Relaxed structures from a DFT study of CH3Cl adsorbed on hydroxylated α-Al2O3(0001), with 15.3 bridging OH per nm²

They can include metastable forms and reference structures, such as a clean host or a free molecule. Learned potentials proposed many of the starting structures, and made any amorphous part.

The free adsorbate (1 C, 1 Cl and 3 H atoms), relaxed in r2SCAN+rVV10:
5
pbc="F F F"
C 0.051 0.123 0.072
H 0.059 0.954 -0.626
H -0.615 0.33 0.904
H 1.055 -0.083 0.43
Cl -0.549 -1.324 -0.781

A slab (49 Al, 1 C, 1 Cl, 24 H and 84 O atoms), relaxed in r2SCAN+rVV10 with the first 35 atoms held:
159
Lattice="12.5758 0 0 -6.2879 10.891 0 0 0 24" pbc="T T F"
Al 0.001 0 5
Al 8.085 1.556 5
Al 3.594 3.112 5
Al -0.897 4.668 5
Al 7.187 6.224 5
Al 2.696 7.78 5
Al -1.796 9.335 5
O 11.002 0.59 5.137
O 1.299 1.069 5.137
O 3.871 1.453 5.137
O 6.511 2.146 5.137
O 9.383 2.625 5.137
O -0.621 3.009 5.137
O 2.019 3.702 5.137
O 4.892 4.181 5.137
O 7.464 4.565 5.137
O -2.472 5.258 5.137
O 0.401 5.737 5.137
O 2.972 6.121 5.137
O 5.612 6.814 5.137
O -4.091 7.293 5.137
O -1.519 7.677 5.137
O 1.121 8.369 5.137
O 3.994 8.848 5.137
O 6.565 9.233 5.137
O -3.37 9.925 5.137
O -0.498 10.404 5.137
O 2.074 10.789 5.137
Al 5.391 1.038 6.002
Al 0.899 2.594 6.002
Al 8.984 4.149 6.002
Al 4.492 5.705 6.002
Al 0.001 7.261 6.002
Al -4.49 8.817 6.002
Al 3.594 10.373 6.002
Al 2.696 0.519 6.281
Al 10.78 2.075 6.281
Al 6.289 3.631 6.281
Al 1.798 5.187 6.281
Al -2.694 6.743 6.28
Al 5.391 8.299 6.281
Al 0.899 9.854 6.281
O 4.276 0.066 7.279
O 6.789 0.559 7.277
O 9.598 0.933 7.279
O -0.217 1.622 7.281
O 2.297 2.116 7.279
O 5.107 2.489 7.278
O 7.869 3.177 7.28
O 10.383 3.671 7.278
O 0.615 4.045 7.279
O 3.376 4.732 7.282
O 5.89 5.227 7.279
O 8.699 5.6 7.279
O -1.114 6.289 7.28
O 1.4 6.783 7.278
O 4.208 7.156 7.279
O 6.97 7.845 7.28
O -3.092 8.338 7.277
O -0.283 8.712 7.279
O 2.479 9.401 7.281
O 4.992 9.895 7.279
O -4.775 10.268 7.278
Al -0.896 4.668 8.148
Al 8.086 1.554 8.15
Al 3.596 3.11 8.153
Al 7.187 6.222 8.151
Al 2.697 7.778 8.151
Al -1.796 9.334 8.15
Al -6.286 10.89 8.152
Al 5.387 1.038 8.611
Al 0.897 2.594 8.611
Al 8.979 4.151 8.611
Al 4.489 5.705 8.613
Al -0.002 7.263 8.611
Al -4.494 8.818 8.612
Al 3.592 10.374 8.612
O 8.361 0.121 9.464
O 11.186 0.478 9.471
O 1.11 0.964 9.465
O 3.868 1.677 9.459
O 6.695 2.034 9.467
O 9.197 2.521 9.466
O -0.62 3.234 9.466
O 2.199 3.59 9.474
O 4.703 4.076 9.468
O 7.461 4.788 9.464
O -2.289 5.147 9.466
O 0.215 5.634 9.465
O 2.971 6.344 9.466
O 5.795 6.702 9.468
O 8.297 7.187 9.465
O -1.521 7.899 9.463
O 1.305 8.257 9.469
O 3.807 8.745 9.467
O 6.563 9.456 9.463
O -3.186 9.812 9.464
O -0.682 10.299 9.463
Al 2.696 0.515 10.388
Al 10.779 2.074 10.384
Al 6.289 3.629 10.388
Al 1.799 5.185 10.387
Al -2.696 6.743 10.387
Al 5.392 8.298 10.388
Al 0.9 9.853 10.387
Al 12.559 0.019 10.726
Al 8.062 1.577 10.721
Al 3.571 3.126 10.726
Al -0.924 4.691 10.714
Al 7.163 6.244 10.723
Al 2.674 7.802 10.722
Al -1.818 9.356 10.72
O 6.939 0.443 11.61
H 4.822 0.602 11.647
O 9.605 1.102 11.569
O -0.416 1.55 11.629
O 2.449 1.994 11.603
H 0.343 2.16 11.62
O 5.116 2.652 11.563
O 7.662 3.097 11.629
O -2.049 3.558 11.605
H 8.414 3.714 11.649
O 0.611 4.226 11.587
O 3.169 4.649 11.636
O 6.037 5.111 11.609
O 8.704 5.767 11.568
O -1.322 6.21 11.628
O 1.555 6.666 11.618
H -0.577 6.834 11.647
O 4.214 7.326 11.57
O 6.764 7.766 11.628
O -2.946 8.224 11.605
O -0.277 8.876 11.567
O 2.272 9.322 11.629
O 5.144 9.781 11.615
O -4.767 10.439 11.572
O -2.216 10.875 11.62
H 3.927 5.259 11.656
H 7.515 8.384 11.651
H 3.025 9.936 11.652
H 7.332 0.158 12.438
H 2.822 1.674 12.43
H -1.653 3.277 12.433
H 6.424 4.825 12.439
H 1.981 6.384 12.431
H -2.564 7.951 12.442
H 5.549 9.496 12.438
H 9.762 1.368 12.475
H 5.288 2.873 12.477
H 0.722 4.607 12.457
H 8.869 6.031 12.473
H 4.383 7.594 12.473
H -0.115 9.14 12.472
H -4.593 10.693 12.481
H 0.353 2.198 13.882
H 1.812 3.215 14.011
C 1.197 2.471 14.51
Cl 2.2 0.998 14.725
H 0.884 2.803 15.495

A slab (49 Al, 1 C, 1 Cl, 24 H and 84 O atoms), relaxed in r2SCAN+rVV10 with the first 35 atoms held:
159
Lattice="12.5758 0 0 -6.2879 10.891 0 0 0 24" pbc="T T F"
Al 0.001 0 5
Al 8.085 1.556 5
Al 3.594 3.112 5
Al -0.897 4.668 5
Al 7.187 6.224 5
Al 2.696 7.78 5
Al -1.796 9.335 5
O 11.002 0.59 5.137
O 1.299 1.069 5.137
O 3.871 1.453 5.137
O 6.511 2.146 5.137
O 9.383 2.625 5.137
O -0.621 3.009 5.137
O 2.019 3.702 5.137
O 4.892 4.181 5.137
O 7.464 4.565 5.137
O -2.472 5.258 5.137
O 0.401 5.737 5.137
O 2.972 6.121 5.137
O 5.612 6.814 5.137
O -4.091 7.293 5.137
O -1.519 7.677 5.137
O 1.121 8.369 5.137
O 3.994 8.848 5.137
O 6.565 9.233 5.137
O -3.37 9.925 5.137
O -0.498 10.404 5.137
O 2.074 10.789 5.137
Al 5.391 1.038 6.002
Al 0.899 2.594 6.002
Al 8.984 4.149 6.002
Al 4.492 5.705 6.002
Al 0.001 7.261 6.002
Al -4.49 8.817 6.002
Al 3.594 10.373 6.002
Al 2.696 0.519 6.281
Al 10.78 2.075 6.281
Al 6.289 3.631 6.281
Al 1.798 5.187 6.281
Al -2.694 6.743 6.28
Al 5.391 8.299 6.281
Al 0.899 9.854 6.28
O 4.276 0.066 7.279
O 6.789 0.559 7.277
O 9.598 0.933 7.279
O -0.217 1.622 7.281
O 2.297 2.116 7.279
O 5.107 2.489 7.278
O 7.869 3.177 7.28
O 10.383 3.671 7.278
O 0.615 4.045 7.279
O 3.376 4.732 7.282
O 5.89 5.226 7.278
O 8.699 5.6 7.279
O -1.114 6.289 7.28
O 1.399 6.783 7.278
O 4.208 7.156 7.279
O 6.97 7.845 7.28
O -3.092 8.338 7.277
O -0.283 8.712 7.279
O 2.479 9.4 7.281
O 4.992 9.895 7.279
O -4.775 10.268 7.278
Al -0.897 4.667 8.148
Al -1.796 9.334 8.15
Al 8.085 1.554 8.15
Al 3.596 3.109 8.153
Al 7.187 6.222 8.151
Al 2.697 7.778 8.151
Al -6.286 10.89 8.152
Al 5.387 1.038 8.612
Al 0.897 2.593 8.611
Al 8.979 4.151 8.611
Al 4.489 5.705 8.612
Al -0.002 7.263 8.611
Al -4.494 8.817 8.611
Al 3.591 10.374 8.612
O 8.361 0.121 9.464
O 11.185 0.478 9.471
O 1.11 0.964 9.464
O 3.868 1.676 9.46
O 6.695 2.034 9.467
O 9.197 2.521 9.465
O -0.62 3.233 9.466
O 2.199 3.589 9.474
O 4.703 4.075 9.468
O 7.461 4.788 9.464
O -2.289 5.147 9.466
O 0.215 5.634 9.466
O 2.971 6.344 9.465
O 5.795 6.701 9.468
O 8.298 7.187 9.465
O -1.521 7.899 9.463
O 1.305 8.257 9.469
O 3.807 8.744 9.467
O 6.562 9.456 9.462
O -3.186 9.812 9.463
O -0.682 10.298 9.463
Al 2.696 0.515 10.388
Al 10.779 2.073 10.384
Al 6.288 3.629 10.389
Al 1.799 5.185 10.387
Al -2.696 6.742 10.387
Al 5.391 8.298 10.387
Al 0.9 9.853 10.387
Al 12.559 0.018 10.724
Al 8.062 1.576 10.721
Al 3.571 3.126 10.727
Al -0.923 4.691 10.715
Al 7.163 6.244 10.723
Al 2.674 7.801 10.722
Al -1.818 9.355 10.719
O 6.939 0.443 11.609
H 4.821 0.602 11.648
O 9.605 1.102 11.57
O -0.416 1.549 11.627
O 2.448 1.994 11.605
H 0.343 2.159 11.619
O 5.115 2.652 11.564
O 7.662 3.097 11.628
O -2.048 3.558 11.605
H 8.414 3.714 11.648
O 0.612 4.223 11.586
O 3.17 4.649 11.635
O 6.037 5.111 11.609
O 8.704 5.767 11.568
O -1.322 6.209 11.628
O 1.556 6.665 11.618
H -0.576 6.833 11.648
O 4.214 7.325 11.57
O 6.764 7.766 11.627
O -2.945 8.223 11.605
H 7.515 8.384 11.649
O -0.277 8.876 11.567
O 2.272 9.321 11.628
O 5.145 9.781 11.615
O -4.767 10.437 11.568
O -2.217 10.875 11.619
H 3.927 5.259 11.653
H 3.026 9.936 11.652
H 7.331 0.158 12.438
H 2.819 1.674 12.433
H -1.652 3.28 12.434
H 6.425 4.826 12.439
H 1.984 6.38 12.43
H -2.562 7.95 12.441
H 5.55 9.493 12.437
H 9.758 1.372 12.474
H 5.284 2.879 12.478
H 0.729 4.598 12.459
H 8.869 6.031 12.473
H 4.383 7.592 12.473
H -0.114 9.138 12.472
H -4.587 10.68 12.479
H 0.29 2.023 13.858
H 1.682 3.111 14.092
C 1.092 2.311 14.531
Cl 2.172 0.889 14.717
H 0.726 2.578 15.518

A slab (49 Al, 1 C, 1 Cl, 24 H and 84 O atoms), relaxed in r2SCAN+rVV10 with the first 35 atoms held:
159
Lattice="12.5758 0 0 -6.2879 10.891 0 0 0 24" pbc="T T F"
Al 0.001 0 5
Al 8.085 1.556 5
Al 3.594 3.112 5
Al -0.897 4.668 5
Al 7.187 6.224 5
Al 2.696 7.78 5
Al -1.796 9.335 5
O 11.002 0.59 5.137
O 1.299 1.069 5.137
O 3.871 1.453 5.137
O 6.511 2.146 5.137
O 9.383 2.625 5.137
O -0.621 3.009 5.137
O 2.019 3.702 5.137
O 4.892 4.181 5.137
O 7.464 4.565 5.137
O -2.472 5.258 5.137
O 0.401 5.737 5.137
O 2.972 6.121 5.137
O 5.612 6.814 5.137
O -4.091 7.293 5.137
O -1.519 7.677 5.137
O 1.121 8.369 5.137
O 3.994 8.848 5.137
O 6.565 9.233 5.137
O -3.37 9.925 5.137
O -0.498 10.404 5.137
O 2.074 10.789 5.137
Al 5.391 1.038 6.002
Al 0.899 2.594 6.002
Al 8.984 4.149 6.002
Al 4.492 5.705 6.002
Al 0.001 7.261 6.002
Al -4.49 8.817 6.002
Al 3.594 10.373 6.002
Al 2.696 0.519 6.281
Al 10.78 2.075 6.281
Al 6.289 3.631 6.281
Al 1.797 5.187 6.281
Al -2.694 6.743 6.281
Al 5.391 8.298 6.281
Al 0.899 9.854 6.28
O 4.276 0.065 7.281
O 6.789 0.56 7.279
O 9.598 0.933 7.279
O -0.216 1.621 7.28
O 2.298 2.115 7.277
O 5.107 2.488 7.279
O 7.867 3.177 7.282
O 10.381 3.671 7.278
O 0.614 4.045 7.278
O 3.376 4.733 7.279
O 5.891 5.227 7.277
O 8.699 5.6 7.28
O -1.115 6.289 7.281
O 1.399 6.783 7.278
O 4.208 7.157 7.278
O 6.971 7.845 7.28
O -3.092 8.338 7.279
O -0.283 8.713 7.279
O 2.479 9.401 7.28
O 4.992 9.894 7.278
O -4.774 10.268 7.279
Al 8.086 1.555 8.15
Al 3.595 3.111 8.149
Al -0.898 4.666 8.151
Al 7.186 6.222 8.153
Al 2.697 7.777 8.15
Al -1.795 9.334 8.152
Al -6.285 10.889 8.151
Al 5.386 1.04 8.612
Al 0.896 2.594 8.61
Al 8.978 4.151 8.613
Al 4.49 5.705 8.611
Al -0.003 7.261 8.611
Al -4.493 8.817 8.613
Al 3.593 10.373 8.61
O 8.361 0.121 9.462
O 11.187 0.478 9.467
O 1.112 0.964 9.466
O 3.868 1.675 9.464
O 6.691 2.032 9.477
O 9.197 2.52 9.465
O -0.622 3.233 9.462
O 2.202 3.59 9.464
O 4.704 4.074 9.461
O 7.459 4.787 9.466
O -2.289 5.145 9.469
O 0.213 5.632 9.466
O 2.97 6.345 9.462
O 5.797 6.703 9.464
O 8.299 7.187 9.468
O -1.521 7.901 9.464
O 1.305 8.257 9.467
O 3.807 8.744 9.466
O 6.564 9.456 9.464
O -3.186 9.813 9.47
O -0.684 10.301 9.467
Al 2.696 0.517 10.389
Al 10.784 2.074 10.383
Al 6.282 3.629 10.399
Al 1.798 5.184 10.385
Al -2.694 6.742 10.389
Al 5.391 8.295 10.386
Al 0.9 9.853 10.38
Al 12.554 0.019 10.722
Al 8.067 1.576 10.718
Al 3.569 3.13 10.717
Al -0.92 4.689 10.722
Al 7.164 6.24 10.725
Al 2.672 7.798 10.722
Al -1.818 9.357 10.724
O 6.954 0.44 11.623
O 9.608 1.098 11.566
O -0.422 1.541 11.628
O 2.443 2 11.607
H 0.333 2.154 11.648
O 5.103 2.666 11.585
O 7.67 3.098 11.626
O -2.042 3.554 11.611
H 8.413 3.726 11.645
O 0.621 4.211 11.566
O 3.169 4.654 11.622
O 6.027 5.116 11.595
H 3.925 5.266 11.641
O 8.707 5.765 11.567
O -1.32 6.21 11.629
O 1.548 6.666 11.61
H -0.566 6.823 11.65
O 4.214 7.324 11.566
O 6.763 7.764 11.629
O -2.942 8.223 11.611
O -0.274 8.881 11.567
O 2.275 9.322 11.628
O 5.141 9.778 11.61
H 3.036 9.928 11.641
O -4.769 10.434 11.569
O -2.219 10.878 11.632
H 4.815 0.61 11.661
H 7.517 8.377 11.651
H 7.396 0.105 12.407
H 2.838 1.73 12.44
H -1.636 3.266 12.432
H 1.947 6.377 12.434
H -2.55 7.935 12.438
H 5.541 9.488 12.434
H 9.799 1.349 12.468
H 5.192 3.013 12.477
H 0.795 4.464 12.472
H 6.32 4.865 12.475
H 8.866 6.011 12.478
H 4.384 7.575 12.474
H -0.11 9.142 12.472
H -4.601 10.696 12.473
H 7.288 2.264 13.645
H 6.132 1.312 14.636
C 6.776 2.186 14.603
Cl 5.725 3.637 14.734
H 7.462 2.199 15.444
